Crystal record: Al3NS3 (P-62m)

Al3NS3 was built from Al3NSe3 (P-62m; itself a randomly generated crystal) by replacing Se by S.

PBE+D3(BJ): plane-wave DFT (GPAW), gave the structure
SCAN: meta-GGA DFT (VASP), at the PBE+D3(BJ) geometry

Computing times, on virtual CPUs of a shared server
Method | k-points | One run
PBE+D3(BJ) (GPAW) | 5×5×10 | 2.6 min on 2 CPUs
SCAN (VASP) | 5×5×10 | not given
One run is the wall time to compute the 7-atom cell from scratch, at fixed geometry with those k-points, plus any analysis of its bands, orbitals and charges, which differs between methods.

A machine-learned potential finds that this structure, once disturbed, distorts and gains at least 305 meV per atom. The formation energy's elemental references include the S8 molecule.

The crystal is hexagonal (P-62m). Its primitive cell in extended XYZ format, in Å:
7
Lattice="7.278 0 0 -3.639 6.303 0 0 0 3.4974" pbc="T T T"
N 0 0 1.749
Al 2.738 4.742 1.749
Al 1.802 0 1.749
Al -0.901 1.561 1.749
S 3.111 0 0
S -1.555 2.694 0
S 2.084 3.609 0

Al has 1 N at 1.80 and 2 S at 2.18 Å.

Property | PBE+D3(BJ) | SCAN
Band gap (eV) | 1.86 | 2.27
Formation energy (eV/atom) | −0.753 | n/a
Volume per atom (Å³) | 22.92 | n/a
Harmonic-mean electron mass (m_e) | 0.297 | n/a
Harmonic-mean hole mass (m_e) | 2.12 | n/a

In PBE+D3(BJ) the gap is indirect; the valence edge is mainly S p; the conduction edge is mainly S s and Al s.